Relaxed structures: BiTa on amorphous HfO2

The learned potential PET-MAD made the oxide and the electrode by melting and quenching. DFT then relaxed the atoms toward forces of 0.1 eV/Å.

A periodic stack of oxide and electrode (Bi23Hf42O84Ta22), relaxed in r2SCAN:
171
Lattice="10.5 0 0 0 10.5 0 0 0 27.3014" pbc="T T T"
O 7.45 1.129 0.049
O 4.003 4.036 0.021
O 10.155 0.359 0.228
Hf 3.312 2.065 0.296
O 2.067 6.053 0.467
O 8.998 3.612 0.59
Hf 6.341 7.19 0.604
Hf 5.886 0.015 0.662
Hf 7.039 3.042 0.677
O 4.737 8.799 0.917
O 1.875 8.646 0.981
O 4.538 6.389 1.079
O 7.387 9.002 1.107
O 10.216 5.668 1.303
O 5.214 1.981 1.375
O 9.949 8.434 1.402
O 2.648 0.681 1.66
Hf 0.451 3.795 1.691
Hf 0.631 10.191 1.835
O 7.788 6.435 1.874
O 2.508 3.264 1.972
Hf 4.11 4.681 2.117
Hf 0.952 7.066 2.105
O 6.081 4.254 2.215
O 0.349 1.85 2.423
O 7.661 2.379 2.622
O 5.903 0.011 2.701
Hf 8.37 8.336 2.882
O 9.274 10.314 2.898
O 1.353 5.226 3.182
O 2.786 7.731 3.221
Hf 4.447 9.09 3.185
Hf 7.699 4.816 3.426
O 6.058 7.987 3.416
Hf 2.482 1.712 3.483
Hf 5.92 1.892 3.599
O 9.554 3.857 3.647
O 10.083 7.464 3.721
Hf 9.235 1.606 3.782
O 4.158 3.043 3.754
O 1.433 10.34 3.838
O 4.184 5.593 3.853
O 4.092 0.519 4.24
O 7.8 6.417 4.557
O 6.5 3.885 4.73
O 1.341 2.578 4.841
O 8.075 8.918 4.831
O 7.408 1.172 4.874
Hf 0.831 4.467 4.973
Hf 3.115 6.936 5.086
O 4.289 8.615 5.234
O 9.856 0.802 5.548
Hf 4.623 4.23 5.456
Hf 6.319 7.685 5.593
O 1.401 7.855 5.707
O 2.604 4.999 5.788
Hf 9.438 7.255 5.793
Hf 0.98 9.849 5.758
O 5.001 6.203 6.127
O 4.739 2.283 6.18
O 10.13 5.454 6.154
Hf 4.427 0.324 6.281
Hf 8.171 10.297 6.254
O 6.175 9.745 6.513
O 2.535 0.007 6.719
O 9.829 9.099 6.751
O 7.756 7.388 6.911
Bi 7.868 1.692 9.038
Bi 4.715 1.101 9.316
Bi 8.372 4.924 9.29
Bi 0.563 2.628 9.635
Bi 7.479 8.841 9.871
Bi 5.183 5.181 10.123
Bi 1.982 10.348 10.779
Ta 9.465 0.538 11.204
Bi 10.369 7.656 11.234
Ta 4.135 2.654 11.582
Ta 7.03 3.294 11.616
Ta 6.266 0.644 11.835
Bi 2.253 4.902 11.853
Ta 7.494 6.251 11.914
Ta 9.604 4.166 12.034
Ta 1.129 2.176 12.596
Bi 5.07 8.485 12.558
Ta 8.091 9.126 12.767
Ta 5.23 5.083 13.13
Ta 0.442 9.821 13.289
Ta 3.523 0.657 13.392
Ta 8.759 1.677 13.513
Ta 1.681 6.918 13.809
Ta 5.775 2.434 14.045
Ta 9.525 6.872 13.979
Ta 7.746 4.592 14.188
Ta 3.081 3.431 14.319
Ta 0.234 4.223 14.546
Ta 6.853 7.351 14.623
Ta 6.124 10.248 14.695
Ta 0.908 1.442 15.22
Bi 4.068 6.41 15.407
Bi 2.434 9.354 15.445
Bi 9.021 9.658 15.496
Ta 3.986 1.35 16.02
Bi 8.567 2.608 16.283
Bi 5.363 3.872 16.644
Bi 0.908 6.611 16.588
Bi 8.494 5.915 16.794
Bi 1.87 3.555 17.118
Bi 6.015 8.01 17.416
Bi 6.125 0.519 17.877
Bi 0.428 0.997 18.331
Bi 8.905 9.155 18.602
Bi 3.132 10.136 18.583
O 3.269 1.085 20.45
O 0.244 6.4 20.443
O 7.745 4.777 20.506
O 8.057 8.188 20.835
Hf 8.81 6.366 21.031
Hf 1.783 2.325 21.113
O 5.966 10.276 21.222
O 2.224 4.236 21.31
O 10.483 2.084 21.702
Hf 4.623 0.959 21.949
O 5.118 3.071 21.877
Hf 1.384 6.082 22.042
Hf 6.822 4.247 22.17
Hf 7.371 9.367 22.307
O 9.44 10.049 22.392
O 3.456 6.19 22.545
O 7.393 6.123 22.63
O 2.791 2.091 22.849
O 9.935 6.077 22.751
O 3.525 9.807 22.911
O 8.348 3.349 23.029
Hf 3.595 4.1 23.022
O 1.534 7.883 23.12
O 7.373 0.802 23.246
Hf 9.348 1.434 23.186
O 5.762 8.196 23.372
Hf 3.702 7.9 23.677
O 1.436 4.821 23.8
O 5.472 4.833 23.781
Hf 10.482 8.982 23.849
O 8.423 8.367 23.91
O 4.984 1.14 24.012
Hf 9.737 4.622 24.107
O 0.874 0.293 24.241
Hf 7.097 7.035 24.492
O 10.274 2.751 24.58
Hf 3.255 0.36 24.688
O 3.474 3.74 25.002
O 8.104 5.284 25.071
O 8.928 0.601 25.238
Hf 6.676 1.024 25.192
O 3.071 6.511 25.4
O 3.381 8.993 25.441
Hf 5.292 4.644 25.786
O 10.306 8.681 25.758
O 6.406 2.956 25.908
Hf 1.979 4.911 25.937
O 10.48 5.343 25.886
O 5.577 6.791 25.924
Hf 0.281 1.442 25.97
O 6.727 9.673 25.992
O 2.201 1.063 26.241
O 4.644 0.825 26.476
O 8.042 7.397 26.544
Hf 8.753 9.439 26.745
O 1.198 3.176 27.092
Hf 8.847 5.585 27.11
Hf 3.249 7.67 27.174
O 6.798 5.049 27.267

A periodic stack of oxide and electrode (Bi23Hf42O84Ta22), relaxed in r2SCAN:
171
Lattice="10.5 0 0 0 10.5 0 0 0 26.769" pbc="T T T"
O 5.168 3.406 0.018
Hf 0.913 0.307 0.327
O 0.391 8.873 0.317
Hf 4.526 5.411 0.547
O 9.127 0.342 0.619
O 2.753 7.252 0.589
O 6.72 5.272 0.716
O 9.01 7.151 0.745
O 7.096 8.953 0.694
Hf 7.644 3.52 0.788
Hf 3.62 2.518 1.136
O 5.249 0.956 1.214
Hf 0.731 7.099 1.238
O 1.687 3.182 1.647
O 5.106 7.043 1.656
Hf 7.149 7.108 1.666
O 2.356 9.955 1.687
O 9.538 3.218 1.776
Hf 3.929 8.735 1.897
O 4.053 4.346 2.159
O 0.52 0.811 2.298
O 7.274 2.419 2.458
Hf 9.051 1.158 2.572
O 0.275 5.652 2.565
O 0.023 8.192 2.963
O 3.911 2.001 3.082
O 7.56 0.015 3.229
Hf 5.787 1.139 3.218
O 7.41 5.435 3.34
Hf 0.514 3.731 3.364
O 2.658 7.993 3.376
O 7.048 7.955 3.389
O 4.738 9.757 3.439
Hf 1.175 9.775 3.484
O 9.448 2.368 4.236
Hf 3.752 3.806 4.161
O 2.112 4.966 4.202
Hf 9.99 6.686 4.344
O 9.886 10.384 4.433
O 1.814 2.575 4.508
O 5.843 2.945 4.505
Hf 7.87 3.848 4.6
O 9.745 4.726 4.744
O 4.581 5.726 4.683
Hf 6.462 6.538 4.879
Hf 2.755 6.785 4.937
Hf 7.719 9.341 4.954
O 2.405 10.363 5.006
O 6.066 0.462 5.232
O 8.498 7.493 5.328
O 0.908 7.133 5.523
Hf 4.385 9.592 5.523
O 6.058 8.394 5.722
Hf 9.44 1.231 6.027
O 7.111 5.046 5.956
Hf 2.372 1.572 6.108
O 3.868 3.061 6.122
O 7.768 2.44 6.27
O 3.529 8 6.253
Hf 5.707 2.086 6.376
O 8.381 10.232 6.596
O 4.162 0.646 6.826
O 0.633 1.519 6.99
Bi 5.628 7.935 9.18
Bi 4.966 3.054 9.265
Bi 7.091 5.183 9.358
Bi 2.357 7.1 9.482
Bi 1.51 3.904 10.049
Bi 2.407 0.277 10.083
Bi 8.761 2.522 10.619
Ta 4.53 5.447 10.859
Bi 10.094 6.494 11.002
Bi 5.825 0.637 11.486
Bi 9.296 10.039 11.645
Ta 4.027 8.284 11.742
Ta 3.656 2.955 11.882
Bi 6.784 7.365 11.983
Ta 1.366 8.71 12.093
Ta 0.773 1.694 12.285
Ta 6.603 3.621 12.335
Ta 2.171 5.818 12.42
Ta 10.117 4.099 12.724
Ta 3.169 0.276 12.958
Ta 8.036 1.326 13.668
Bi 4.692 5.345 13.786
Ta 5.444 9.46 13.921
Ta 5.131 1.967 14.225
Ta 2.315 2.717 14.33
Ta 2.746 8.023 14.257
Ta 0.615 10.455 14.409
Bi 8.168 5.259 14.505
Bi 8.414 8.979 14.642
Ta 10.07 2.75 15.032
Bi 1.071 5.462 15.13
Ta 3.6 10.428 15.703
Ta 7.261 2.745 15.885
Ta 6.438 0.149 16.296
Bi 5.143 7.69 16.307
Bi 4.126 3.849 16.474
Ta 9.247 0.602 16.604
Bi 1.14 8.722 16.809
Bi 1.57 1.557 16.984
Bi 9.424 3.274 18.067
Bi 8.027 8.879 18.147
Ta 4.874 1.694 18.217
Bi 6.597 4.243 18.334
Bi 4.037 9.419 18.445
Ta 7.501 1.15 18.826
O 1.112 6.714 19.924
O 4.005 1.744 20.047
O 3.506 4.811 19.971
O 1.293 10.299 20.103
Hf 1.67 4.891 20.389
O 9.128 8.006 20.55
O 1.196 2.878 20.75
O 7.692 1.003 20.796
Hf 0.702 8.466 20.776
Hf 2.249 1.181 21.036
O 4.868 7.335 20.988
Hf 5.062 5.345 21.081
Hf 5.671 1.414 21.394
O 5.998 3.45 21.371
O 9.471 4.398 21.56
Hf 8.111 9.479 21.552
O 6.029 9.876 21.702
O 6.979 5.662 21.923
Hf 8.973 6.44 21.917
Hf 4.306 8.853 22.045
O 2.231 8.814 22.135
O 9.973 9.719 22.344
O 3.843 0.589 22.367
O 1.812 4.859 22.354
O 0.197 7.245 22.459
Hf 7.641 3.754 22.646
Hf 0.415 3.317 22.759
O 7.646 7.9 22.751
O 4.414 5.494 22.928
O 1.506 1.567 22.976
O 6.626 1.983 23.248
O 9.187 2.517 23.517
O 8.79 5.446 23.707
Hf 6.243 6.586 23.835
O 4.842 8.2 23.839
Hf 0.653 8.728 23.823
O 3.752 3.044 24.169
O 6.542 4.451 24.252
Hf 2.831 5.063 24.258
Hf 2.998 1.098 24.374
O 2.054 6.964 24.456
O 1.06 3.948 24.563
O 2.373 9.646 24.785
Hf 5.617 2.77 24.851
O 9.793 7.754 24.928
O 4.914 0.803 25.011
O 10.293 10.28 25.084
Hf 8.974 1.361 25.175
O 7.698 10.191 25.158
O 4.522 6.175 25.378
Hf 3.456 7.985 25.448
O 7.259 7.043 25.461
Hf 8.994 5.982 25.595
O 0.101 1.994 26.17
O 7.221 2.007 26.17
O 8.999 4.03 26.158
Hf 8.9 8.978 26.344
O 2.598 1.432 26.402
O 2.801 4.45 26.407
O 0.378 5.789 26.53
Hf 6.082 10.435 26.459
Hf 0.765 3.82 26.683
O 4.53 9.164 26.712

A periodic stack of oxide and electrode (Bi23Hf42O84Ta22), relaxed in r2SCAN:
171
Lattice="10.5 0 0 0 10.5 0 0 0 27.3815" pbc="T T T"
Hf 8.729 9.145 0.105
Hf 5.603 6.797 0.295
O 4.684 0.103 0.382
O 1.923 0.283 0.59
O 6.942 8.537 0.716
O 1.415 5.184 0.816
O 9.889 7.595 0.802
O 6.966 0.929 1.199
O 4.947 3.282 1.154
O 1.966 7.936 1.176
O 7.047 5.615 1.329
O 4.485 8.241 1.402
O 9.47 4.702 1.479
O 3.899 5.711 1.458
O 10.49 2.141 1.664
O 2.54 3.018 1.714
O 9.582 9.942 1.771
Hf 5.714 9.895 2.117
Hf 0.724 4.012 2.334
Hf 8.583 1.331 2.398
Hf 2.439 0.989 2.465
Hf 0.204 8.281 2.61
O 4.276 0.654 2.829
Hf 4.177 4.035 2.817
O 7.701 3.08 2.909
Hf 3.443 7.252 2.936
Hf 8.156 5.048 3.087
O 1.695 9.742 3.195
O 1.416 6.697 3.343
O 9.197 6.94 3.284
O 7.302 10.376 3.426
O 4.82 5.764 3.714
O 4.91 8.701 3.729
O 2.3 4.341 3.814
O 9.931 4.114 3.974
O 9.463 1.128 4.217
O 1.833 1.673 4.322
O 4.672 3.006 4.515
O 10.208 8.918 4.592
O 7.415 5.9 4.853
O 3.127 7.366 5.016
Hf 1.687 5.88 5.245
Hf 1.07 10.361 5.16
Hf 7.821 0.06 5.328
Hf 8.959 7.316 5.259
Hf 9.81 2.637 5.571
Hf 4.471 9.037 5.638
Hf 2.744 3.062 5.687
Hf 5.312 5.779 5.718
O 5.843 0.199 5.807
O 7.877 2.044 6.075
Hf 5.723 2.377 6.146
O 0.943 3.804 6.137
O 3.379 4.985 6.116
O 0.034 6.531 6.091
O 8.024 8.82 6.13
O 2.709 9.852 6.05
O 0.161 1.093 6.444
O 6.084 4.229 6.639
O 5.327 7.536 6.577
O 3.951 2.184 6.949
Bi 7.782 1.693 9.617
Bi 5.616 4.7 9.683
Bi 2.483 4.125 10.02
Bi 6.844 8.579 10.34
Bi 5.015 0.957 10.717
Bi 8.88 5.687 10.893
Bi 3.582 6.929 10.986
Bi 10.104 9.6 11.085
Ta 7.014 3.345 12.029
Bi 9.892 2.515 12.105
Ta 4.231 3.963 12.264
Ta 6.225 6.219 12.286
Ta 7.694 0.398 12.362
Bi 2.703 1.398 12.854
Ta 8.46 8.052 12.972
Ta 5.579 9.056 12.994
Bi 1.218 5.317 13.314
Bi 1.862 8.42 13.615
Ta 5.48 1.479 13.685
Ta 8.666 5.199 13.838
Ta 4.099 6.482 14.011
Ta 10.034 10.202 14.122
Ta 5.988 4.198 14.451
Ta 8.348 2.345 14.691
Ta 3.198 3.916 14.939
Ta 7.55 9.983 14.944
Ta 6.779 7.052 15.001
Bi 0.773 2.092 15.253
Ta 9.776 7.307 15.35
Bi 4.589 8.936 15.897
Ta 2.113 6.556 16.151
Ta 0.018 4.756 16.342
Bi 6.107 1.722 16.476
Ta 7.745 4.75 16.578
Ta 4.791 5.517 16.692
Bi 1.147 9.4 16.772
Bi 8.554 8.998 17.476
Bi 3.235 2.867 17.566
Bi 9.209 2.321 17.759
Ta 0.07 6.83 18.285
Bi 6.659 6.794 18.552
Bi 5.972 3.789 18.89
Bi 3.043 6.457 18.919
Ta 8.879 4.853 19.258
Bi 1.085 4.214 19.409
O 0.236 7.937 20.171
O 2.865 9.222 20.717
O 0.916 1.253 21.029
O 4.36 0.964 21.144
O 9.167 3.295 21.08
Hf 0.958 9.591 21.106
O 8.533 5.736 21.18
O 3.542 3.713 21.276
O 6.499 8.835 21.286
O 9.474 10.111 21.496
Hf 6.786 6.879 21.587
O 6.372 3.906 21.703
O 4.797 7.003 21.702
O 7.56 1.244 21.762
Hf 2.697 2.005 21.804
Hf 10.357 6.718 21.791
Hf 4.503 9.341 21.777
Hf 9.592 1.592 22.022
Hf 3.475 5.493 22.071
Hf 5.765 2.064 22.229
O 1.574 5.861 22.249
Hf 8.139 4.2 22.593
O 8.605 7.764 22.633
Hf 7.797 9.745 22.676
O 0.826 8.456 22.795
O 2.239 0.382 23.033
O 5.796 0.001 23.124
O 4.107 2.174 23.42
O 6.956 5.783 23.505
O 1.596 3.009 23.611
O 9.71 5.54 23.594
O 3.844 8.769 23.591
O 9.367 2.92 23.685
O 4.24 5.05 23.805
O 8.831 0.478 23.894
O 6.811 3.012 24.034
Hf 1.944 9.35 24.281
O 7.038 8.57 24.407
Hf 8.434 6.994 24.663
Hf 0.406 4.174 24.839
Hf 2.78 1.799 24.873
Hf 5.731 4.629 24.909
Hf 5.392 9.607 24.965
Hf 8.209 1.834 25.221
O 1.062 0.501 25.342
O 3.499 10.418 25.502
O 6.462 0.729 25.702
O 1.83 5.345 25.738
O 9.42 8.31 25.757
O 4.238 2.838 26.01
O 1.896 8.225 25.99
O 9.717 5.696 26.106
O 7.103 6.073 26.072
O 9.674 3.081 26.2
O 1.704 2.865 26.347
O 4.794 8.164 26.297
O 4.695 5.363 26.507
O 7.084 3.267 26.603
O 9.087 0.595 26.754
Hf 0.855 6.78 27.018
Hf 0.43 1.391 27.054
Hf 3.104 4.289 27.232
Hf 5.642 1.854 27.319
Hf 8.313 4.752 27.254
Hf 3.207 9.181 27.34
